Relaxed structures: amorphous SiO2/HfO2 with an oxide layer of 75% Y and 25% Zr

Each slab has the added oxide between SiO2 below and HfO2 above. Learned potentials melted, quenched and relaxed it. DFT then relaxed only its middle, for up to 12 steps.

A slab (Hf24O109Si24Y6Zr2), relaxed in r2SCAN:
165
Lattice="10.5 0 0 0 10.5 0 0 0 29" pbc="T T F"
O 1.267 0.123 5.183
O 0.49 7.967 5.287
O 6.557 0.323 5.377
O 2.345 2.781 5.354
O 9.202 10.196 5.423
O 3.813 0.568 5.495
O 9.549 5.747 5.675
Si 2.338 1.19 5.812
O 1.743 5.409 5.84
O 5.148 8.707 5.784
Si 0.176 9.542 5.755
O 7.135 4.186 6.001
Si 5.132 10.328 6.04
O 4.388 4.452 6.068
Si 0.481 6.482 6.073
O 7.004 6.656 6.096
Si 2.765 4.144 6.21
Si 7.849 10.387 6.308
Si 8.097 5.47 6.376
Si 6.256 7.944 6.715
Si 5.749 4.013 6.891
O 7.51 8.94 6.979
O 1.971 1.234 7.396
O 5.652 2.505 7.445
O 0.181 9.492 7.369
O 7.8 0.941 7.569
O 0.517 6.892 7.647
O 5.297 0.058 7.665
O 2.685 3.723 7.78
O 8.501 5.274 7.951
O 5.387 7.601 8.045
Si 6.307 1.23 8.217
O 5.978 4.854 8.282
Si 0.326 8.301 8.437
Si 2.272 2.344 8.525
Si 7.306 5.259 9.138
O 0.867 2.764 9.25
O 1.669 8.252 9.362
O 9.608 8.134 9.528
Si 5.724 7.694 9.634
O 3.332 1.904 9.657
O 7.085 6.757 9.719
O 6.399 1.341 9.795
Y 10.117 4.252 9.977
O 5.813 9.3 9.973
O 8.02 4.276 10.176
O 4.55 7.079 10.532
O 2.609 10.123 10.688
Si 5.922 0.181 10.82
Si 1.999 8.678 10.909
Si 3.138 1.075 11.047
Si 9.844 7.883 11.128
O 10.339 6.285 11.373
O 4.633 0.783 11.603
O 0.539 8.828 11.62
O 2.774 7.72 11.947
O 7.065 10.383 11.91
O 2.017 1.756 12.006
O 6.229 7.737 12.096
O 8.637 8.186 12.116
O 0.422 3.992 12.196
Si 4.557 7.378 12.213
Si 7.227 8.91 12.551
Si 10.497 5.489 12.882
O 4.38 5.879 12.929
Si 1.521 2.94 12.992
O 5.537 3.381 13.232
O 2.845 3.78 13.259
O 4.45 8.447 13.516
Si 4.323 4.386 13.592
O 9.079 5.658 13.596
O 1.107 5.88 13.963
O 7.373 9.1 14.127
O 0.695 2.448 14.286
Y 2.56 7.664 14.384
O 8.499 2.044 14.454
Zr 8.555 7.385 14.613
O 10.127 8.583 14.687
Zr 6.554 2.461 14.763
O 4.368 4.505 15.206
O 2.348 9.656 15.17
O 5.745 0.827 15.277
Si 9.879 2.178 15.289
Y 5.437 9.121 15.428
O 6.712 7.111 15.452
O 4.195 7.212 15.954
O 6.927 3.998 16.093
Hf 0.682 9.435 16.131
O 10.124 0.831 16.201
O 9.74 3.517 16.234
Hf 5.645 5.664 16.25
Y 0.426 5.491 16.251
O 9.143 6.716 16.395
O 1.436 7.422 16.369
O 4.598 9.421 17.722
Hf 8.232 3.864 17.836
O 9.886 8.99 17.838
O 7.183 2.094 17.901
O 4.514 5.351 17.94
O 7.067 5.779 17.948
Y 3.202 7.473 17.856
O 1.893 5.311 17.955
O 7.285 8.976 17.973
O 1.929 9.484 17.968
O 2.013 2.102 18.096
O 4.503 2.189 18.051
Y 8.605 0.42 18.174
Hf 8.572 7.352 18.312
Hf 3.394 0.452 18.403
O 9.684 5.32 18.417
Hf 3.283 3.774 18.529
O 9.59 2.613 18.756
Hf 5.971 2.114 19.545
O 4.794 7.42 19.538
Hf 5.914 9.124 19.474
Hf 0.696 1.979 19.617
Hf 0.743 5.747 19.625
Hf 5.833 5.662 19.61
Hf 0.668 9.11 19.552
O 10.092 0.274 19.756
O 4.767 0.361 19.844
O 9.995 7.412 19.788
O 7.248 3.907 19.856
O 2.002 7.353 19.923
O 7.258 0.39 20.001
O 4.643 3.875 19.987
O 7.294 7.317 20.034
O 2.112 0.347 20.067
O 1.795 3.867 20.055
O 0.876 2.113 21.69
O 6.122 2.119 21.695
O 0.868 5.617 21.693
O 6.12 5.613 21.68
O 0.869 9.107 21.695
O 6.123 9.108 21.688
O 3.4 2.111 21.889
O 8.649 2.115 21.883
O 3.394 5.612 21.882
O 8.647 5.615 21.892
O 3.397 9.111 21.883
O 8.648 9.116 21.896
Hf 2.285 0.361 22.174
Hf 7.536 0.365 22.179
Hf 2.284 3.862 22.173
Hf 7.533 3.865 22.173
Hf 2.279 7.362 22.177
Hf 7.535 7.364 22.174
Hf 4.869 2.112 23.278
Hf 10.12 2.115 23.272
Hf 4.87 5.612 23.265
Hf 10.118 5.614 23.281
Hf 4.869 9.109 23.271
Hf 10.12 9.113 23.282
O 0.913 0.364 23.645
O 6.162 0.361 23.646
O 0.913 3.865 23.645
O 6.163 3.869 23.645
O 6.161 7.359 23.641
O 3.722 0.36 23.701
O 8.973 0.371 23.707
O 3.722 3.863 23.699
O 8.971 3.862 23.702
O 0.912 7.364 23.655
O 3.721 7.362 23.698
O 8.97 7.365 23.707

A slab (Hf24O109Si24Y6Zr2), relaxed in r2SCAN:
165
Lattice="10.5 0 0 0 10.5 0 0 0 29" pbc="T T F"
O 7.506 3.908 5.042
O 5.923 6.235 5.232
O 10.264 2.8 5.319
Si 8.931 3.667 5.828
Si 6.281 4.722 5.803
O 1.143 0.468 5.949
O 4.933 3.802 5.875
O 3.517 6.931 5.861
O 5.306 8.948 5.873
O 2.437 2.69 5.956
O 9.44 5.187 6.138
Si 5.055 7.336 6.097
O 4.754 1.205 6.167
Si 0.943 2.064 6.235
O 1.452 8.335 6.355
Si 3.985 2.627 6.504
O 1.377 5.684 6.68
Si 4.836 10.209 6.832
Si 2.263 7.018 6.864
Si 1.723 9.815 6.934
O 8.547 2.899 7.211
O 6.855 5.044 7.292
O 3.308 9.922 7.259
Si 10.419 5.594 7.359
O 5.298 7.05 7.684
O 0.447 2.175 7.804
O 3.798 2.827 8.108
O 10.167 6.987 8.136
O 5.816 10.239 8.138
Si 6.586 6.3 8.277
O 7.691 7.498 8.342
Si 9.658 3 8.389
O 2.628 7.058 8.444
O 1.031 9.946 8.356
O 10.247 4.505 8.541
Si 9.084 7.49 9.193
Si 4.426 2.425 9.58
Si 5.116 10.003 9.62
O 8.787 2.601 9.729
O 6.027 2.781 9.692
O 6.373 5.894 9.833
O 4.138 8.734 9.828
O 9.568 9.019 9.773
Si 0.632 9.575 9.816
O 4.235 0.835 9.85
Si 2.923 7.664 9.886
O 1.54 8.374 10.431
O 9.114 6.678 10.541
Si 7.394 2.794 10.611
O 0.784 0.394 10.688
O 6.293 9.868 10.716
O 3.556 3.086 10.766
O 3.236 6.378 10.759
O 7.48 4.193 11.45
Si 6.66 5.631 11.439
O 7.26 1.583 11.707
Y 9.125 8.24 12.038
Si 6.631 0.133 12.123
O 5.201 5.359 12.114
Si 3.672 5.873 12.232
Si 1.194 0.6 12.257
Si 2.951 3.051 12.281
O 1.547 2.205 12.386
O 7.324 6.806 12.378
O 2.72 4.612 12.648
O 2.39 10.135 12.719
O 7.68 9.684 12.896
O 10.347 0.135 13.002
O 5.253 0.208 13.011
O 3.439 7.135 13.195
O 3.925 2.407 13.378
Zr 3.448 8.966 14.03
O 9.541 8.216 14.148
Si 4.694 1.252 14.212
Y 7.182 7.746 14.477
Zr 9.503 10.348 14.836
Y 9.646 3.934 14.895
O 5.177 8.451 14.894
O 5.891 1.846 15.024
O 3.706 0.32 15.142
O 9.26 1.765 15.184
O 5.845 5.881 15.205
O 1.067 5.342 15.277
O 8.742 6.07 15.373
O 7.707 9.929 15.742
O 2.8 8.181 15.77
O 7.769 3.751 15.892
Y 0.043 7.299 15.905
O 0.253 9.597 16.206
Hf 4.559 6.995 16.281
Y 7.292 1.796 16.549
Hf 7.227 5.45 16.611
Si 1.638 4.763 16.735
O 3.269 5.317 16.694
O 6.795 7.582 16.734
O 0.155 3.744 16.788
Y 3.409 9.902 17.323
Hf 7.263 9.285 17.631
O 0.991 5.909 17.82
O 9.19 8.236 17.797
O 5.693 0.173 17.863
O 2.219 3.552 17.9
O 1.699 0.674 17.985
O 5.532 5.672 17.958
O 8.781 0.282 18.088
O 5.473 2.854 18.052
O 8.618 5.729 18.133
O 4.578 8.097 18.066
O 1.903 8.506 18.35
Hf 0.186 9.668 18.339
Hf 4.07 4.246 18.395
O 8.355 3.022 18.508
Hf 9.945 4.286 18.549
Hf 5.241 1.447 19.509
Hf 1.911 1.894 19.536
Hf 1.569 6.966 19.541
O 7.058 8.329 19.488
Hf 5.482 6.986 19.56
Hf 8.742 7.127 19.587
Hf 8.911 1.543 19.655
O 0.134 2.871 19.782
O 3.549 5.901 19.849
O 3.569 0.38 19.931
O 3.671 2.93 19.887
O 10.493 8.205 19.91
O 0.129 0.392 20.053
O 7.06 0.788 20.133
O 10.459 5.663 20.078
O 7.049 5.843 20.15
O 1.806 1.663 21.72
O 5.306 1.667 21.72
O 8.807 1.662 21.721
O 1.804 6.911 21.703
O 5.302 6.915 21.703
O 8.808 6.911 21.707
O 1.805 4.381 21.904
O 5.307 4.386 21.906
O 8.809 4.381 21.902
O 1.805 9.636 21.911
O 5.307 9.64 21.914
O 8.805 9.636 21.91
Hf 3.556 0.25 22.202
Hf 0.056 0.25 22.202
Hf 7.057 0.251 22.204
Hf 0.058 5.498 22.185
Hf 3.555 5.497 22.185
Hf 7.059 5.498 22.183
Hf 1.806 2.913 23.302
Hf 5.307 2.915 23.301
Hf 8.808 2.916 23.301
Hf 1.805 8.157 23.293
Hf 5.305 8.158 23.293
Hf 8.805 8.159 23.294
O 0.059 1.616 23.678
O 3.557 1.616 23.677
O 7.057 1.618 23.678
O 0.056 4.06 23.72
O 3.555 4.059 23.718
O 7.059 4.06 23.716
O 0.059 6.862 23.662
O 3.554 6.861 23.661
O 7.054 6.863 23.657
O 0.054 9.303 23.724
O 3.554 9.302 23.722
O 7.056 9.304 23.726

A slab (Hf24O109Si24Y6Zr2), relaxed in r2SCAN:
165
Lattice="10.5 0 0 0 10.5 0 0 0 29" pbc="T T F"
O 0.204 5.249 5.151
O 2.096 7.242 5.284
O 9.776 2.42 5.405
O 10 7.893 5.506
O 7.37 8.236 5.489
O 7.091 1.838 5.551
O 4.869 7.239 5.62
O 8.949 10.359 5.615
Si 0.604 6.722 5.771
Si 8.625 1.405 6.037
Si 10.411 3.842 5.987
Si 3.409 7.758 6.129
Si 8.78 8.806 6.088
O 4.255 3.054 6.156
O 3.461 9.398 6.153
Si 6.324 7.329 6.341
Si 5.748 2.313 6.439
O 7.015 5.874 6.531
O 1.421 3.504 6.57
O 9.135 4.276 6.9
O 5.224 0.851 6.96
O 2.651 1.291 7.147
Si 2.862 2.906 7.077
Si 3.783 0.12 7.184
O 6.499 3.457 7.31
Si 7.624 4.631 7.355
O 0.657 6.54 7.389
O 3.221 7.095 7.607
O 8.755 1.414 7.68
O 8.639 8.682 7.736
O 6.136 8.044 7.805
Si 1.826 6.92 8.43
O 3.176 3.6 8.536
O 3.758 9.966 8.645
Si 7.291 8.768 8.695
O 7.843 4.937 8.918
O 7.026 10.352 8.943
Si 8.488 0.604 9.103
O 1.642 8.424 9.127
O 1.839 5.874 9.612
Si 2.874 9.253 9.763
O 9.403 9.864 9.894
O 9.424 6.993 10.038
O 8.51 1.808 10.156
Si 8.465 5.629 10.242
O 7.38 8.325 10.274
Y 2.72 4.205 10.429
O 3.913 8.303 10.605
Si 9.052 8.443 10.69
O 2.37 10.444 10.735
O 9.542 4.532 10.791
O 4.189 5.637 11.31
O 7.34 5.86 11.357
Si 8.196 1.777 11.746
Si 3.753 7.147 11.735
Si 2.922 0.843 11.943
O 2.374 2.355 11.899
O 4.597 0.95 11.994
O 6.836 2.712 11.956
O 7.773 0.318 12.22
O 2.175 7.197 12.188
Si 9.846 4.133 12.298
O 9.015 8.4 12.311
Y 6.696 8.991 12.435
O 9.498 2.533 12.458
O 0.929 4.672 12.519
Si 5.545 2.082 12.77
Y 5.892 5.334 12.809
O 4.902 7.491 12.867
O 4.696 3.415 13.089
O 2.401 0.054 13.294
Si 1.581 6.118 13.253
O 8.951 4.81 13.484
Y 2.544 3.349 14.017
O 2.838 5.512 13.995
O 6.124 1.381 14.085
O 0.407 6.753 14.125
O 7.184 7.59 14.098
Zr 9.143 7.614 14.515
O 4.524 9.676 14.72
Si 3.034 10.348 14.771
O 5.78 5.373 15.163
O 3.392 1.389 15.27
O 0.755 3.533 15.279
Zr 9.5 4.198 15.339
Y 5.467 7.771 15.516
O 3.565 3.895 15.849
Hf 5.54 0.799 15.855
O 9.19 8.934 15.912
O 2.259 9.51 15.895
O 6.64 9.615 15.954
O 8.592 2.683 16.139
Si 5.097 4.266 16.121
O 8.93 6.042 16.155
O 5.78 2.829 16.481
Y 2.993 2.443 17.429
O 4.228 0.452 17.541
O 4.152 7.79 17.527
Hf 8.01 9.486 17.459
O 4.855 5.028 17.593
O 6.747 7.664 17.61
O 6.734 0.788 17.73
O 1.594 0.766 17.819
O 1.95 4.422 17.924
O 1.642 7.634 17.889
Hf 2.698 9.484 17.875
Hf 8.045 2.359 17.977
O 7.4 4.334 18.117
Hf 8.148 6.225 18.062
Hf 3.058 6.108 18.202
O 9.165 0.465 18.317
O 9.1 8.106 18.57
O 9.805 2.819 18.893
O 4.46 2.626 19.144
O 9.81 5.758 19.086
Hf 5.384 0.719 19.313
Hf 0.345 0.946 19.299
Hf 5.704 4.277 19.345
Hf 5.475 7.868 19.321
Hf 0.626 4.239 19.389
Hf 0.326 7.629 19.373
O 4.152 9.483 19.53
O 4.332 6.114 19.706
O 1.258 9.521 19.687
O 6.761 9.523 19.71
O 6.887 2.473 19.823
O 6.897 6.165 19.81
O 1.64 2.497 19.869
O 1.696 6.062 19.879
O 0.434 0.789 21.47
O 5.683 0.788 21.471
O 0.433 4.287 21.467
O 5.683 4.288 21.473
O 0.432 7.794 21.469
O 5.683 7.787 21.469
O 2.962 0.792 21.664
O 8.212 0.786 21.67
O 2.961 4.291 21.666
O 8.21 4.285 21.666
O 2.961 7.793 21.661
O 8.211 7.789 21.668
Hf 1.847 6.043 21.95
Hf 1.847 2.542 21.952
Hf 7.096 2.535 21.956
Hf 7.097 6.037 21.954
Hf 1.844 9.543 21.95
Hf 7.096 9.538 21.955
Hf 4.43 0.789 23.056
Hf 9.684 0.787 23.058
Hf 4.433 4.29 23.057
Hf 9.684 4.287 23.053
Hf 4.431 7.791 23.053
Hf 9.683 7.79 23.055
O 0.478 2.541 23.426
O 5.727 2.538 23.429
O 0.479 6.042 23.423
O 5.729 6.042 23.429
O 0.475 9.543 23.425
O 5.721 9.538 23.423
O 3.285 2.542 23.481
O 8.537 2.538 23.483
O 3.287 6.043 23.477
O 8.539 6.037 23.478
O 3.28 9.542 23.48
O 8.532 9.539 23.488

A slab (Hf24O109Si24Y6Zr2), relaxed in r2SCAN:
165
Lattice="10.5 0 0 0 10.5 0 0 0 29" pbc="T T F"
O 7.592 0.254 5.175
O 5.003 0.852 5.165
O 8.409 8.034 5.18
O 10.147 10.115 5.401
O 2.281 0.068 5.451
O 4.732 4.597 5.615
O 7.334 5.437 5.552
O 6.743 2.852 5.72
Si 8.635 9.6 5.702
Si 6.46 1.243 5.835
O 3.147 2.494 5.918
O 2.041 4.934 5.888
Si 3.574 0.929 5.963
O 9.927 5.965 5.985
Si 8.407 6.592 6.01
Si 6.264 4.363 6.17
Si 3.355 4.049 6.303
Si 0.918 10.482 6.349
Si 0.693 5.272 6.756
O 0.814 1.424 7.072
O 8.428 9.501 7.312
O 3.861 0.274 7.439
O 6.341 0.931 7.428
O 0.218 3.897 7.421
O 7.872 6.981 7.502
O 5.873 8.886 7.618
O 0.94 9.397 7.553
O 6.105 4.55 7.802
O 3.555 4.084 7.929
O 1.153 6.205 7.984
Si 7.405 8.448 8.007
Si 5.293 10.36 8.08
Si 0.314 2.493 8.162
O 9.287 2.164 8.555
Si 4.897 4.13 8.842
Si 1.757 8.957 8.877
O 3.068 7.911 9.033
O 1.526 2.678 9.191
Si 0.57 6.58 9.461
O 2.307 10.296 9.538
O 4.431 5.617 9.643
O 7.748 8.347 9.586
O 4.994 0.037 9.67
O 0.624 8.193 9.729
O 9.567 6.204 9.791
O 5.351 3.294 10.075
Si 3.262 6.65 10.069
Si 9.221 1.851 10.313
O 1.798 6.007 10.389
Si 3.581 0.14 10.472
Si 8.344 7.104 10.514
O 0.202 1.198 10.736
Si 1.588 2.133 10.693
O 7.197 6.034 10.709
O 7.974 0.968 10.907
O 3.055 1.552 11.064
O 9.281 3.212 11.265
Y 5.655 4.999 11.505
O 1.417 3.421 11.646
O 3.836 7.051 11.579
O 3.625 9.628 11.697
O 8.902 7.716 11.894
Si 10.47 3.703 12.314
Si 7.408 0.551 12.427
Si 3.455 8.312 12.576
O 6.881 9.56 12.707
O 10.277 5.176 12.805
O 6.218 1.575 12.938
O 4.689 3.725 13.037
Y 10.317 7.192 13.339
O 1.972 8.18 13.266
O 8.746 0.723 13.371
O 6.101 6.254 13.445
O 0.161 2.61 13.605
Si 4.984 2.293 13.75
O 4.452 8.462 13.839
Hf 6.601 8.051 14.011
O 3.717 1.424 14.233
Si 9.482 1.758 14.353
Y 4.788 5.113 14.804
O 8.427 2.829 14.889
O 8.507 7.701 14.866
O 5.553 2.985 15.2
O 2.814 4.214 15.158
Y 1.956 2.205 15.347
O 0.225 6.242 15.418
Y 2.669 8.86 15.365
O 10.277 1.021 15.566
O 3.327 6.8 15.813
O 5.954 7.861 15.943
O 6.418 0.476 16.089
O 0.546 8.669 16.06
Zr 7.104 2.227 16.223
Hf 1.805 5.465 16.298
O 2.219 0.244 16.478
Hf 9.484 7.419 16.546
O 0.773 3.684 16.709
O 5.563 5.139 16.935
Hf 0.273 10.351 17.256
Zr 4.907 7.158 17.372
Y 4.722 0.456 17.485
O 8.682 5.739 17.741
O 3.734 8.877 17.667
O 8.932 9.163 17.652
O 3.373 2.449 17.804
O 8.546 2.68 17.778
O 3.303 5.478 17.968
O 5.983 2.25 18.104
Hf 10.005 4.137 18.137
O 0.731 6.031 18.115
Hf 4.734 3.931 18.312
O 0.637 1.396 18.546
O 0.963 9.135 18.759
O 6.275 7.251 18.881
O 6.045 10.064 18.916
Hf 2.136 2.232 19.418
Hf 2.689 9.165 19.438
Hf 7.726 9.286 19.354
Hf 7.51 2.416 19.492
Hf 2.102 5.62 19.547
Hf 7.553 5.877 19.472
O 0.936 3.92 19.585
O 6.262 4.221 19.602
O 3.33 0.542 19.868
O 8.473 0.594 19.936
O 3.465 3.995 19.992
O 8.773 4.023 19.959
O 3.256 7.338 19.978
O 8.654 7.488 20.041
O 2.248 2.249 21.615
O 7.496 2.253 21.626
O 2.245 5.753 21.619
O 7.492 5.755 21.632
O 2.243 9.245 21.615
O 7.491 9.248 21.628
O 4.776 2.249 21.816
O 10.024 2.251 21.82
O 4.775 5.749 21.813
O 10.021 5.75 21.82
O 4.772 9.246 21.821
O 10.019 9.246 21.824
Hf 3.663 0.497 22.098
Hf 8.911 0.498 22.11
Hf 3.661 3.998 22.098
Hf 8.909 3.999 22.113
Hf 3.658 7.497 22.101
Hf 8.905 7.499 22.114
Hf 1.001 2.247 23.203
Hf 6.246 2.247 23.21
Hf 0.996 5.747 23.206
Hf 6.24 5.748 23.213
Hf 0.999 9.245 23.205
Hf 6.245 9.246 23.213
O 2.294 0.495 23.569
O 5.099 0.499 23.632
O 7.541 0.5 23.581
O 10.354 0.498 23.632
O 2.294 3.994 23.572
O 5.098 4.001 23.63
O 7.541 3.995 23.587
O 10.353 4.001 23.634
O 2.294 7.5 23.579
O 5.097 7.495 23.632
O 7.541 7.503 23.593
O 10.352 7.495 23.637

A slab (Hf24O109Si24Y6Zr2), relaxed in r2SCAN:
165
Lattice="10.5 0 0 0 10.5 0 0 0 29" pbc="T T F"
O 1.678 7.81 5.019
O 2.26 10.498 5.251
O 1.025 2.388 5.461
O 1.518 5.007 5.516
O 9.948 6.637 5.484
O 4.038 8.484 5.671
O 7.526 5.428 5.79
Si 1.042 6.544 5.8
Si 2.509 8.99 5.777
Si 2.102 1.363 6.127
O 3.497 2.172 6.117
O 5.747 3.474 6.191
Si 0.705 3.779 6.236
O 9.637 4.157 6.209
O 5.216 6.1 6.151
O 5.687 0.768 6.277
Si 9.001 5.64 6.338
Si 6.244 4.941 6.637
Si 4.978 2.168 6.731
Si 4.938 7.596 6.679
O 6.199 8.6 6.951
O 2.074 9.091 7.329
O 1.365 6.654 7.399
Si 6.011 10.142 7.418
O 1.629 1.094 7.675
O 0.963 3.523 7.838
O 8.922 6.267 7.83
O 4.189 7.248 8.047
O 7.383 0.137 8.086
O 9.574 1.588 8.135
O 6.573 4.87 8.244
Si 1.471 7.997 8.325
O 4.911 2.234 8.374
O 4.709 10.22 8.443
Si 0.591 2.062 8.478
O 10.448 8.305 8.752
Si 8.236 1.189 8.954
Si 6.049 3.394 9.021
O 7.432 2.573 9.104
Si 9.264 7.171 9.135
Si 4.071 7.59 9.635
O 2.411 7.66 9.655
O 7.8 7.724 9.71
Si 4.346 10.449 10
O 2.766 0.269 10.135
O 0.878 2.024 10.082
O 5.256 6.624 10.246
O 8.62 0.475 10.327
O 9.88 6.266 10.34
O 5.426 3.59 10.487
O 4.46 8.915 10.519
O 5.289 0.942 10.834
Si 6.755 7.026 10.795
Si 1.563 0.881 11.004
O 7.537 5.737 11.367
O 0.417 10.225 11.373
Si 5.617 2.382 11.607
Si 9.375 0.273 11.721
Si 9.149 5.686 11.689
O 9.402 4.094 11.834
O 7.202 2.387 11.919
O 6.55 7.966 12.11
O 2.119 1.164 12.485
O 9.581 1.667 12.527
Si 8.547 2.947 12.619
O 8.604 9.757 12.669
O 4.694 2.549 12.864
O 9.623 6.531 12.98
O 3.186 5.105 13.268
Y 1.979 9.409 13.33
O 4.241 7.679 13.368
Y 2.747 3.048 13.551
Si 5.885 7.758 13.551
O 1.769 7.229 13.837
Si 3.228 6.498 14
O 8.209 3.407 14.102
O 6.372 6.399 14.369
O 6.248 9.008 14.546
O 0.119 9.278 14.574
Zr 8.33 9.789 14.628
Hf 10.384 7.077 14.787
O 0.853 3.037 14.961
O 2.896 9.716 15.152
O 3.758 6.408 15.543
O 8.592 0.892 15.555
O 3.472 3.106 15.626
O 9.32 5.515 15.615
O 8.669 7.993 15.576
Y 9.299 2.983 15.809
Hf 7.573 6.382 15.942
Y 4.547 8.638 16.351
Y 4.714 4.597 16.45
O 1.005 7.467 16.506
Y 1.168 9.79 16.553
Hf 1.742 3.055 16.732
O 0.424 1.486 17.152
O 6.375 7.488 17.201
O 0.428 4.439 17.435
O 5.856 2.778 17.507
O 6.892 5.072 17.53
O 6.019 10.253 17.581
O 2.981 4.616 17.831
O 3.306 9.976 17.779
O 3.472 7.382 17.999
O 2.873 2.044 18.136
Hf 1.69 6.393 18.055
O 10.062 9.673 18.118
Zr 4.68 1.244 18.185
O 10.13 6.528 18.741
O 8.719 2.914 18.824
Hf 6.588 6.631 19.041
Hf 10.218 1.149 19.055
Hf 6.63 3.651 19.224
Hf 10.033 4.488 19.29
Hf 6.734 9.649 19.349
Hf 3.387 8.849 19.423
O 1.563 7.948 19.508
O 8.007 8.055 19.493
O 0.887 2.82 19.553
Hf 2.848 3.515 19.578
O 5.318 8.104 19.617
Hf 10.068 8.38 19.563
O 5.27 5.256 19.73
O 4.825 2.682 19.754
O 1.189 0.138 19.945
O 4.883 0.072 19.902
O 8.376 0.287 19.878
O 1.528 5.22 19.907
O 8.101 5.26 19.881
O 3.115 4.103 21.534
O 6.617 4.103 21.535
O 10.118 4.104 21.537
O 3.117 9.353 21.523
O 6.614 9.355 21.523
O 10.117 9.358 21.521
O 3.116 1.379 21.717
O 6.616 1.379 21.721
O 10.116 1.384 21.719
O 3.117 6.627 21.728
O 6.618 6.627 21.727
O 10.117 6.63 21.717
Hf 1.366 0.265 22.005
Hf 4.865 0.263 22.003
Hf 8.366 0.266 22.004
Hf 1.366 5.512 22.018
Hf 4.867 5.513 22.019
Hf 8.367 5.512 22.019
Hf 3.116 2.845 23.113
Hf 6.616 2.845 23.115
Hf 10.117 2.846 23.117
Hf 3.117 8.101 23.11
Hf 6.618 8.102 23.109
Hf 10.117 8.1 23.104
O 1.366 1.696 23.536
O 4.865 1.696 23.534
O 8.366 1.696 23.537
O 1.368 4.138 23.49
O 4.865 4.138 23.488
O 8.365 4.138 23.491
O 1.362 6.951 23.539
O 4.867 6.951 23.542
O 8.37 6.952 23.539
O 1.365 9.391 23.476
O 4.864 9.392 23.477
O 8.363 9.391 23.473

A slab (Hf24O109Si24Y6Zr2), relaxed in r2SCAN:
165
Lattice="10.5 0 0 0 10.5 0 0 0 29" pbc="T T F"
O 5.72 2.302 5.117
O 0.426 2.668 5.052
O 3.056 2.138 5.174
O 8.345 2.953 5.205
O 6.562 4.777 5.683
Si 6.883 3.196 5.812
Si 9.728 3.36 5.913
Si 4.426 1.811 5.965
Si 1.737 2.535 6.008
O 10.031 4.957 6.038
O 4.343 6.039 6.007
O 3.531 8.483 6.085
O 1.696 6.511 6.186
O 4.562 0.267 6.341
Si 3.181 6.99 6.587
Si 5.746 5.693 6.732
O 1.871 3.975 6.776
Si 0.891 5.282 6.878
O 1.403 1.349 7.084
O 6.633 6.939 7.22
Si 4.098 9.515 7.208
O 4.299 2.592 7.388
O 6.863 2.815 7.407
O 9.836 2.84 7.467
O 9.449 0.381 7.942
Si 0.095 1.511 8.04
O 10.303 8.192 7.982
O 5.412 4.876 8.093
O 5.341 8.984 8.097
Si 5.512 3.273 8.207
O 3.284 7.019 8.222
O 7.892 8.933 8.269
O 0.522 5.616 8.416
Si 6.588 8.017 8.424
O 2.936 9.624 8.36
Si 9.37 9.409 8.548
Si 0.231 7.048 9.078
Si 2.889 8.247 9.275
O 0.657 1.648 9.528
O 5.54 2.813 9.749
O 6.34 7.278 9.839
O 1.468 7.745 9.849
O 9.633 9.536 10.146
O 9.598 6.922 10.241
O 3.12 2.251 10.494
O 3.678 8.513 10.675
Si 1.524 2.083 10.831
Si 4.537 2.81 11.027
Si 9.443 8.268 11.139
O 0.885 3.546 11.239
Si 6.629 7.251 11.416
O 4.302 4.335 11.533
O 7.854 8.333 11.624
O 1.437 0.977 11.969
O 6.908 5.889 12.174
Si 3.8 7.94 12.195
O 5.202 2.024 12.279
O 3.123 6.472 12.264
O 5.427 7.839 12.399
O 10.23 8.535 12.483
Si 0.728 4.162 12.736
Si 3.528 4.994 12.779
O 7.779 2.2 13.029
O 0.185 5.62 13.013
O 2.296 4.083 13.301
O 3.192 8.765 13.445
Y 1.277 9.962 13.393
Si 6.248 1.687 13.498
O 10.334 3.093 13.573
Y 8.219 9.514 13.616
O 6.383 0.106 13.665
O 9.817 0.599 13.826
Si 9.145 2.092 13.889
O 4.473 5.131 14.101
Zr 6.345 6.107 14.136
O 7.871 7.519 14.467
O 7.533 4.72 14.585
Y 10.18 6.743 14.79
O 5.82 2.478 14.89
O 10.417 8.932 14.955
O 8.728 2 15.468
O 5.532 7.573 15.713
O 1.977 10.345 15.664
Y 3.385 8.495 15.813
Y 4.103 3.594 15.907
O 9.694 4.423 15.899
O 8.196 9.864 15.86
Hf 10.033 0.076 16.044
O 1.863 6.935 16.026
Zr 7.537 3.543 16.177
O 1.895 4.214 16.178
Si 0.427 3.63 16.543
Hf 7.371 8.141 16.45
O 5.753 4.786 16.618
O 9.129 7.101 16.743
O 0.501 2.029 16.807
O 3.985 1.986 17.66
O 6.952 2.058 17.722
Hf 1.991 5.869 17.693
Y 2.111 0.609 17.795
O 3.955 9.789 17.808
O 6.77 9.506 17.946
O 0.13 9.922 17.857
O 7.899 4.388 18.006
O 3.646 4.602 18.021
O 0.317 4.424 18.069
O 3.569 7.149 18.149
O 7.12 6.898 18.16
Hf 5.56 0.761 18.307
Hf 5.317 5.899 18.365
Hf 9.161 5.984 18.427
O 0.637 6.979 18.701
O 1.964 2.082 19.485
Hf 7.436 3.12 19.541
Hf 0.028 8.795 19.546
O 9.134 2.135 19.599
Hf 3.685 3.246 19.565
Hf 3.877 8.676 19.561
Hf 0.277 3.206 19.741
Hf 7.2 8.5 19.655
O 5.493 2.094 19.828
O 8.938 7.422 19.784
O 5.521 4.649 19.907
O 5.418 7.402 19.876
O 2.002 9.575 19.892
O 5.429 9.974 20.043
O 2.052 4.603 20.096
O 9.088 4.668 20.132
O 8.874 9.848 20.092
O 0.239 3.485 21.717
O 3.741 3.485 21.713
O 7.248 3.482 21.717
O 0.238 8.736 21.706
O 3.74 8.737 21.707
O 7.244 8.732 21.709
O 0.238 0.763 21.9
O 3.743 0.763 21.903
O 7.242 0.76 21.898
O 0.237 6.01 21.909
O 3.738 6.009 21.91
O 7.241 6.009 21.909
Hf 1.986 4.895 22.199
Hf 5.489 4.897 22.2
Hf 8.989 4.892 22.203
Hf 1.988 10.148 22.187
Hf 5.49 10.146 22.19
Hf 8.99 10.142 22.186
Hf 0.238 2.228 23.296
Hf 3.741 2.231 23.295
Hf 7.242 2.225 23.296
Hf 0.237 7.484 23.292
Hf 3.737 7.485 23.293
Hf 7.24 7.482 23.295
O 1.989 1.081 23.715
O 5.494 1.081 23.719
O 8.988 1.076 23.716
O 1.991 3.522 23.67
O 5.489 3.523 23.67
O 8.99 3.519 23.678
O 1.986 6.335 23.723
O 5.489 6.337 23.722
O 8.987 6.333 23.726
O 1.986 8.776 23.659
O 5.485 8.777 23.665
O 8.989 8.774 23.665
